Relaxed structures from a DFT study of Al at the Σ3 (111)[1-10] symmetric tilt grain boundary in bcc Mo

They can include metastable forms and reference structures, such as a clean host or a free molecule. Learned potentials proposed many of the starting structures, and made any amorphous part.

A bicrystal and its third vector (AlMo29), relaxed in r2SCAN:
30
Lattice="4.4559 0 -0.0001 2.2279 3.8589 -0.0019 -0.0005 -0.0131 27.7463" pbc="T T T"
Mo 3.342 1.93 0.007
Mo 1.111 0.629 1.227
Mo 5.567 3.203 1.918
Mo 3.339 1.916 2.869
Mo 1.111 0.63 3.791
Mo 5.567 3.202 4.691
Mo 3.339 1.915 5.587
Mo 1.111 0.629 6.516
Mo 5.567 3.202 7.416
Mo 3.339 1.916 8.328
Mo 1.111 0.629 9.242
Mo 5.567 3.202 10.136
Mo 3.339 1.914 11.04
Mo 1.112 0.628 12.063
Mo 5.568 3.201 12.644
Al 3.342 1.918 13.88
Mo 5.572 3.207 15.116
Mo 1.117 0.635 15.697
Mo 3.345 1.922 16.72
Mo 5.573 3.207 17.624
Mo 1.117 0.634 18.518
Mo 3.345 1.921 19.432
Mo 5.573 3.207 20.344
Mo 1.117 0.634 21.244
Mo 3.345 1.92 22.173
Mo 5.573 3.207 23.07
Mo 1.117 0.634 23.969
Mo 3.345 1.92 24.891
Mo 5.573 3.205 25.842
Mo 1.116 0.632 26.533
